Relaxed structures from a DFT study of interstitial He at the intrinsic stacking fault on (111) in GaAs (F-43m)

They can include metastable forms, forms that only their symmetry keeps from distorting, and reference structures, such as a clean host or a free molecule. Many lattices were held, and may come from another functional. Learned potentials proposed many of the starting structures, and made any amorphous part.

A periodic cell with the fault and a point defect at one site (96 As, 96 Ga and 1 He atoms), relaxed in r2SCAN:
193
Lattice="12.0318 -6.9465 0 0 13.8931 0 0 0 26.2312" pbc="T T T"
As 6.018 -3.474 2.437
As 10.028 -3.475 2.438
As 0.002 -0.002 2.437
As 4.012 -0.001 2.439
As 8.023 -0.002 2.439
As 2.007 3.471 2.44
As 6.017 3.471 2.441
As 10.028 3.472 2.438
As 0.003 6.944 2.437
As 4.012 6.945 2.438
As 8.022 6.944 2.438
As 2.007 10.418 2.438
Ga 8.023 -4.633 3.254
Ga 2.007 -1.159 3.256
Ga 6.018 -1.159 3.256
Ga 10.029 -1.159 3.255
Ga 0.002 2.314 3.257
Ga 4.012 2.314 3.259
Ga 8.023 2.314 3.257
Ga 2.008 5.787 3.256
Ga 6.017 5.788 3.257
Ga 10.029 5.788 3.255
Ga 0.002 9.26 3.253
Ga 4.013 9.261 3.255
As 8.021 -4.631 5.709
As 2.005 -1.157 5.713
As 6.014 -1.158 5.713
As 10.026 -1.158 5.712
As 0 2.315 5.713
As 4.01 2.315 5.716
As 8.02 2.315 5.713
As 2.005 5.788 5.713
As 6.014 5.788 5.713
As 10.025 5.788 5.711
As 0 9.262 5.709
As 4.01 9.262 5.711
Ga 10.025 -5.789 6.528
Ga 4.01 -2.315 6.531
Ga 8.02 -2.317 6.528
Ga 2.005 1.158 6.535
Ga 6.016 1.157 6.534
Ga 10.027 1.159 6.527
Ga -0.001 4.631 6.531
Ga 4.01 4.631 6.534
Ga 8.02 4.631 6.531
Ga 2.004 8.104 6.527
Ga 6.016 8.105 6.527
Ga 0 11.577 6.528
As 4.006 -2.314 8.985
As 8.018 -2.317 8.982
As 12.029 -2.317 8.985
As 2.003 1.159 8.99
As 6.012 1.159 8.989
As 10.026 1.159 8.981
As 4.007 4.631 8.989
As 8.018 4.632 8.986
As 12.028 4.63 8.982
As 2 8.106 8.981
As 6.014 8.107 8.981
As 10.021 8.106 8.981
Ga 6.012 -3.471 9.805
Ga 10.023 -3.474 9.809
Ga 4.008 -0.001 9.817
Ga 8.022 -0.001 9.8
Ga 12.029 0 9.805
Ga 2 3.475 9.817
Ga 6.015 3.476 9.817
Ga 10.023 3.474 9.808
Ga 8.017 6.947 9.807
Ga 12.025 6.945 9.8
Ga 4.007 6.952 9.8
Ga 2.001 10.421 9.808
As 6.012 -3.467 12.274
As 10.024 -3.475 12.277
As 4.006 0.003 12.283
As 8.04 -0.012 12.265
As 2.002 3.474 12.284
As 6.009 3.474 12.283
As 10.019 3.471 12.276
As 0.001 6.948 12.274
As 8.012 6.947 12.275
As 12.005 6.935 12.266
As 4.006 6.975 12.266
As 1.998 10.425 12.276
Ga 4.005 -2.312 13.102
Ga 8.021 -2.321 13.105
Ga 12.028 -2.315 13.102
Ga 1.963 1.137 13.097
Ga 6.049 1.137 13.095
Ga 10.03 1.157 13.104
Ga 8.014 4.631 13.102
Ga 12.021 4.626 13.105
Ga 4.005 4.675 13.096
Ga 1.997 8.113 13.105
Ga 6.013 8.114 13.104
Ga 10.013 8.103 13.104
He 4.009 2.318 14.226
As 4.008 -2.314 15.57
As 8.022 -2.317 15.572
As 12.027 -2.314 15.57
As 1.973 1.143 15.579
As 6.043 1.142 15.577
As 10.029 1.157 15.572
As 8.019 4.632 15.57
As 12.025 4.629 15.572
As 4.007 4.668 15.577
As 2.003 8.111 15.572
As 6.014 8.111 15.572
As 10.018 8.104 15.572
Ga 6.014 -3.469 16.392
Ga 10.025 -3.475 16.393
Ga 4.008 0.003 16.384
Ga 8.036 -0.008 16.406
Ga 2.003 3.475 16.385
Ga 6.012 3.474 16.383
Ga 10.022 3.472 16.393
Ga 0.002 6.947 16.391
Ga 8.015 6.947 16.393
Ga 12.013 6.938 16.404
Ga 4.009 6.968 16.406
Ga 2.002 10.425 16.393
As 6.015 -3.472 18.847
As 10.026 -3.474 18.848
As 4.01 0.001 18.842
As 2.005 3.474 18.842
As 6.015 3.472 18.84
As 10.025 3.473 18.848
As -0.001 6.946 18.846
As 8.019 6.946 18.848
As 2.004 10.421 18.848
As 8.025 -0.002 18.857
As 12.027 6.944 18.855
As 4.01 6.952 18.857
Ga 8.02 -4.631 19.665
Ga 2.006 -1.156 19.665
Ga 6.014 -1.157 19.665
Ga 10.03 -1.159 19.67
Ga 0.001 2.316 19.664
Ga 4.01 2.316 19.662
Ga 8.02 2.317 19.665
Ga 2.004 5.788 19.665
Ga 6.015 5.787 19.665
Ga 10.023 5.787 19.669
Ga 0 9.262 19.666
Ga 4.01 9.266 19.67
As 8.023 -4.632 22.121
As 2.008 -1.158 22.122
As 6.018 -1.158 22.122
As 10.03 -1.16 22.125
As 0.003 2.315 22.121
As 4.012 2.314 22.119
As 8.022 2.315 22.122
As 2.008 5.787 22.121
As 6.018 5.787 22.121
As 10.026 5.787 22.124
As 0.002 9.261 22.121
As 4.012 9.263 22.125
Ga 10.029 -5.79 22.939
Ga 4.013 -2.315 22.942
Ga 8.023 -2.316 22.94
Ga 2.008 1.157 22.94
Ga 6.017 1.157 22.94
Ga 10.028 1.157 22.94
Ga 0.004 4.629 22.942
Ga 4.013 4.629 22.939
Ga 8.022 4.629 22.943
Ga 2.007 8.103 22.94
Ga 6.018 8.103 22.939
Ga 0.002 11.577 22.939
As 10.029 -5.79 25.395
As 4.013 -2.316 25.397
As 8.024 -2.317 25.396
As 2.008 1.156 25.395
As 6.019 1.157 25.396
As 10.029 1.156 25.395
As 0.003 4.628 25.397
As 4.014 4.629 25.395
As 8.023 4.629 25.398
As 2.008 8.102 25.396
As 6.019 8.102 25.395
As 0.003 11.576 25.395
Ga 6.019 -3.475 26.213
Ga 10.029 -3.475 26.214
Ga 0.003 -0.001 26.213
Ga 4.014 0 26.214
Ga 8.024 -0.001 26.214
Ga 2.01 3.472 26.215
Ga 6.019 3.471 26.217
Ga 10.03 3.472 26.213
Ga 0.003 6.945 26.213
Ga 4.014 6.944 26.213
Ga 8.024 6.945 26.214
Ga 2.008 10.419 26.213

A periodic cell with the fault and a point defect at one site (96 As, 96 Ga and 1 He atoms), relaxed in r2SCAN:
193
Lattice="12.0318 -6.9465 0 0 13.8931 0 0 0 26.2312" pbc="T T T"
He 2.007 1.159 1.621
As 10.026 -3.472 2.439
As 8.03 -0.001 2.438
As 12.029 0.009 2.438
As 6.018 3.474 2.439
As 10.02 3.468 2.437
As 8.013 6.945 2.437
As 4.013 6.955 2.438
As 2.005 10.418 2.44
As 6.022 10.413 2.437
As 4.054 -0.025 2.457
As 2.006 3.523 2.457
As 11.989 6.922 2.456
Ga 12.028 -4.628 3.262
Ga 6.046 -1.175 3.27
Ga 10.032 -1.157 3.257
Ga 4.016 2.318 3.262
Ga 8.019 2.312 3.259
Ga 12.028 2.321 3.257
Ga 2.005 5.823 3.27
Ga 6.011 5.789 3.258
Ga 9.997 5.773 3.27
Ga 4.014 9.267 3.257
Ga 8.025 9.258 3.258
Ga 2.006 12.73 3.262
As 12.03 -4.631 5.717
As 6.021 -1.162 5.722
As 10.028 -1.158 5.714
As 4.013 2.316 5.717
As 8.02 2.315 5.715
As 2.005 5.796 5.723
As 6.014 5.788 5.714
As 10.021 5.786 5.723
As -0.001 9.263 5.714
As 4.011 9.263 5.714
As 8.021 9.261 5.714
As 2.005 12.734 5.717
Ga 10.025 -5.789 6.534
Ga 4.011 -2.316 6.534
Ga 8.026 -2.318 6.537
Ga 2.006 1.158 6.531
Ga 6.018 1.156 6.535
Ga 10.026 1.158 6.532
Ga 0 4.632 6.534
Ga 4.01 4.632 6.533
Ga 8.017 4.63 6.538
Ga 2.005 8.111 6.537
Ga 6.015 8.104 6.532
Ga -0.001 11.577 6.534
As 10.025 -5.789 8.988
As 4.01 -2.315 8.988
As 8.024 -2.316 8.99
As 2.005 1.158 8.986
As 6.016 1.158 8.989
As 10.026 1.158 8.986
As 0 4.631 8.988
As 4.009 4.632 8.988
As 8.018 4.63 8.99
As 12.031 4.631 8.988
As 2.005 8.108 8.99
As 6.015 8.104 8.986
Ga 6.016 -3.473 9.809
Ga 10.028 -3.474 9.813
Ga 0 0.001 9.808
Ga 4.01 0.001 9.811
Ga 8.021 0 9.811
Ga 2.005 3.474 9.811
Ga 6.014 3.473 9.812
Ga 10.025 3.474 9.811
Ga -0.001 6.948 9.809
Ga 4.01 6.948 9.811
Ga 8.02 6.947 9.811
Ga 2.005 10.422 9.813
As 6.014 -3.472 12.276
As 10.026 -3.473 12.279
As -0.001 0.001 12.276
As 4.009 0.001 12.278
As 8.02 0.001 12.278
As 12.029 0.001 12.276
As 2.004 3.474 12.278
As 6.013 3.475 12.279
As 10.025 3.474 12.278
As 4.009 6.948 12.278
As 8.02 6.947 12.278
As 2.004 10.421 12.28
Ga 10.025 -5.789 13.103
Ga 4.009 -2.315 13.103
Ga 8.019 -2.315 13.103
Ga 12.03 -2.314 13.103
Ga 2.003 1.158 13.104
Ga 6.014 1.159 13.103
Ga 10.025 1.158 13.104
Ga 4.008 4.632 13.104
Ga 8.019 4.632 13.103
Ga 12.029 4.632 13.103
Ga 2.003 8.104 13.103
Ga 6.014 8.106 13.103
As 10.025 -5.788 15.57
As 4.009 -2.315 15.57
As 8.019 -2.314 15.57
As 2.004 1.159 15.571
As 6.015 1.159 15.57
As 10.025 1.159 15.571
As -0.001 4.632 15.57
As 4.01 4.632 15.571
As 8.021 4.633 15.57
As 12.03 4.632 15.57
As 2.004 8.104 15.569
As 6.015 8.105 15.57
Ga 6.015 -3.472 16.389
Ga 10.025 -3.472 16.389
Ga -0.001 0.001 16.389
Ga 4.01 0.001 16.39
Ga 8.02 0.001 16.391
Ga 2.005 3.475 16.391
Ga 6.017 3.475 16.388
Ga 10.026 3.475 16.392
Ga -0.001 6.947 16.39
Ga 4.01 6.948 16.391
Ga 8.021 6.948 16.391
Ga 2.004 10.419 16.389
As 12.03 -6.946 18.844
As 6.014 -3.473 18.844
As 10.022 -3.472 18.842
As 4.009 0 18.844
As 8.02 0.001 18.846
As 12.03 0 18.845
As 2.004 3.474 18.845
As 6.017 3.475 18.842
As 10.026 3.474 18.846
As 4.01 6.947 18.846
As 8.02 6.947 18.845
As 2.003 10.417 18.842
Ga 8.019 -4.63 19.663
Ga 12.028 -4.629 19.657
Ga 6.015 -1.158 19.663
Ga 10.026 -1.157 19.663
Ga 4.013 2.317 19.657
Ga 8.021 2.316 19.664
Ga 2.004 5.79 19.664
Ga 6.016 5.789 19.663
Ga 10.026 5.79 19.664
Ga -0.001 9.261 19.663
Ga 4.01 9.262 19.663
Ga 2.004 12.732 19.657
As 8.02 -4.631 22.119
As 12.025 -4.629 22.11
As 6.015 -1.159 22.119
As 10.024 -1.158 22.119
As 4.015 2.318 22.111
As 8.021 2.315 22.12
As 12.03 2.314 22.119
As 2.004 5.789 22.12
As 6.016 5.789 22.119
As 10.025 5.788 22.12
As 4.01 9.261 22.119
As 2.004 12.728 22.111
Ga 8.02 -2.316 22.938
Ga 12.03 -2.316 22.937
Ga 2.005 1.157 22.901
Ga 6.016 1.156 22.937
Ga 10.025 1.157 22.938
Ga 4.01 4.632 22.936
Ga 8.02 4.63 22.939
Ga 12.03 4.629 22.937
Ga 2.005 8.104 22.939
Ga 6.015 8.104 22.938
Ga 10.024 8.104 22.937
Ga 4.01 11.576 22.937
As 2.005 1.157 25.342
As 8.021 -2.317 25.394
As 12.03 -2.313 25.393
As 6.019 1.157 25.393
As 10.026 1.158 25.394
As 4.011 4.634 25.392
As 8.018 4.629 25.395
As 12.029 4.628 25.392
As 2.004 8.105 25.395
As 6.015 8.103 25.394
As 10.023 8.104 25.393
As 4.012 11.574 25.393
Ga 6.018 -3.475 26.212
Ga 10.027 -3.474 26.213
Ga 4.016 -0.004 26.21
Ga 8.023 -0.002 26.213
Ga 2.005 3.479 26.208
Ga 6.014 3.472 26.214
Ga 10.024 3.472 26.212
Ga 0 6.948 26.212
Ga 4.009 6.948 26.213
Ga 8.019 6.945 26.212
Ga 12.026 6.943 26.209
Ga 2.005 10.421 26.214

A periodic cell with the fault and a point defect at one site (96 As, 96 Ga and 1 He atoms), relaxed in r2SCAN:
193
Lattice="12.0318 -6.9465 0 0 13.8931 0 0 0 26.2312" pbc="T T T"
He 4.014 2.317 0.799
As 10.025 -3.472 2.439
As 0.004 0.001 2.437
As 4.011 -0.008 2.444
As 8.018 0.002 2.438
As 12.029 0 2.44
As 2 3.476 2.445
As 6.023 3.477 2.443
As 10.029 3.475 2.439
As 4.01 6.944 2.438
As 8.023 6.948 2.439
As 2.004 10.417 2.439
As 6.016 10.417 2.439
Ga 8.022 -4.63 3.257
Ga 6.015 -1.161 3.258
Ga 10.022 -1.156 3.256
Ga -0.001 2.318 3.258
Ga 4.013 2.315 3.305
Ga 8.024 2.319 3.258
Ga 2.003 5.789 3.259
Ga 6.019 5.789 3.257
Ga 10.031 5.791 3.255
Ga 0 9.261 3.257
Ga 4.01 9.259 3.256
Ga 2.008 12.732 3.259
As 8.021 -4.632 5.714
As 12.029 -4.633 5.715
As 6.016 -1.16 5.715
As 10.026 -1.159 5.713
As 4.01 2.315 5.745
As 8.022 2.315 5.715
As 2.003 5.79 5.715
As 6.016 5.79 5.714
As 10.026 5.788 5.712
As -0.001 9.26 5.713
As 4.01 9.262 5.713
As 2.003 12.733 5.715
Ga 4.01 -2.316 6.532
Ga 8.022 -2.316 6.533
Ga 1.999 1.153 6.539
Ga 6.022 1.153 6.539
Ga 10.026 1.156 6.532
Ga 0 4.63 6.532
Ga 4.01 4.64 6.538
Ga 8.021 4.631 6.532
Ga 12.03 4.629 6.533
Ga 2.006 8.106 6.533
Ga 6.015 8.106 6.532
Ga 10.025 8.102 6.533
As 8.021 -2.316 8.988
As 2.002 1.156 8.992
As 6.017 1.156 8.991
As 10.026 1.157 8.986
As -0.001 4.63 8.987
As 4.01 4.633 8.991
As 8.021 4.631 8.986
As 12.03 4.63 8.987
As 2.004 8.105 8.987
As 6.015 8.104 8.987
As 10.025 8.104 8.987
As 4.009 11.577 8.987
Ga 6.015 -3.473 9.809
Ga 10.026 -3.474 9.811
Ga 4.01 -0.001 9.811
Ga 8.023 -0.001 9.813
Ga 2.004 3.474 9.811
Ga 6.016 3.474 9.808
Ga 10.025 3.472 9.81
Ga -0.001 6.947 9.808
Ga 4.01 6.949 9.813
Ga 8.02 6.947 9.81
Ga 12.028 6.945 9.812
Ga 2.004 10.42 9.811
As 6.014 -3.473 12.277
As 10.025 -3.474 12.278
As 4.009 -0.001 12.278
As 8.021 0 12.279
As 12.03 0 12.276
As 2.004 3.472 12.278
As 6.015 3.473 12.276
As 10.025 3.473 12.278
As 4.009 6.946 12.279
As 8.02 6.946 12.277
As 12.03 6.946 12.278
As 2.004 10.419 12.278
Ga 8.019 -2.317 13.103
Ga 12.03 -2.316 13.103
Ga 2.004 1.157 13.103
Ga 6.014 1.158 13.103
Ga 10.026 1.157 13.104
Ga 4.009 4.63 13.103
Ga 8.019 4.63 13.103
Ga 12.03 4.63 13.103
Ga 2.003 8.103 13.103
Ga 6.015 8.104 13.103
Ga 10.025 8.104 13.104
Ga 4.009 11.577 13.104
As 10.026 -5.788 15.57
As 4.01 -2.315 15.571
As 8.021 -2.315 15.57
As 2.006 1.158 15.57
As 6.015 1.158 15.569
As 10.026 1.159 15.57
As 0 4.631 15.57
As 4.01 4.631 15.57
As 8.021 4.631 15.57
As 2.005 8.104 15.57
As 6.016 8.104 15.569
As 0 11.578 15.57
Ga 6.016 -3.473 16.389
Ga 10.026 -3.472 16.39
Ga 0.001 0.001 16.389
Ga 4.011 0.001 16.391
Ga 8.021 0.001 16.389
Ga 2.006 3.474 16.391
Ga 6.016 3.474 16.39
Ga 10.027 3.474 16.39
Ga 0 6.947 16.389
Ga 4.011 6.947 16.389
Ga 8.021 6.947 16.39
Ga 2.005 10.42 16.39
As 6.015 -3.474 18.843
As 10.026 -3.473 18.845
As 0.001 0.001 18.843
As 4.01 0.001 18.846
As 8.019 0.001 18.843
As 2.005 3.473 18.846
As 6.015 3.473 18.845
As 10.026 3.474 18.845
As -0.001 6.946 18.844
As 4.01 6.945 18.843
As 8.021 6.947 18.844
As 2.005 10.419 18.845
Ga 8.021 -4.63 19.662
Ga 2.005 -1.158 19.662
Ga 6.015 -1.159 19.661
Ga 10.025 -1.157 19.661
Ga 0 2.316 19.662
Ga 4.011 2.316 19.667
Ga 8.021 2.316 19.662
Ga 2.005 5.789 19.662
Ga 6.016 5.788 19.661
Ga 10.028 5.79 19.661
Ga 0 9.262 19.662
Ga 4.011 9.26 19.66
As 8.022 -4.63 22.118
As 2.006 -1.159 22.117
As 6.016 -1.159 22.116
As 10.022 -1.155 22.116
As 0 2.316 22.117
As 4.011 2.316 22.122
As 8.022 2.316 22.117
As 2.005 5.79 22.118
As 6.017 5.79 22.117
As 10.031 5.792 22.116
As 0 9.262 22.118
As 4.011 9.258 22.115
Ga 10.027 -5.786 22.937
Ga 8.02 -2.316 22.938
Ga 12.028 -2.312 22.927
Ga 2.004 1.156 22.939
Ga 6.019 1.156 22.937
Ga 10.027 1.16 22.938
Ga 4.012 4.634 22.938
Ga 8.026 4.634 22.927
Ga 2.004 8.104 22.938
Ga 6.018 8.104 22.937
Ga 0.002 11.577 22.937
Ga 4.011 11.573 22.928
As 10.029 -5.786 25.393
As 8.018 -2.316 25.394
As 12.005 -2.3 25.383
As 2 1.155 25.39
As 6.022 1.153 25.389
As 10.026 1.162 25.394
As 4.011 4.638 25.39
As 8.048 4.646 25.382
As 2.003 8.1 25.394
As 6.017 8.102 25.393
As 4.01 11.547 25.383
As 0.004 11.578 25.393
Ga 10.017 -3.475 26.215
Ga 0.001 0 26.211
Ga 4.011 -0.046 26.198
Ga 8.022 0 26.211
Ga 12.028 0.007 26.216
Ga 1.966 3.497 26.198
Ga 6.056 3.495 26.196
Ga 10.036 3.474 26.215
Ga 4.011 6.947 26.211
Ga 8.026 6.955 26.214
Ga 2 10.412 26.214
Ga 6.021 10.413 26.215
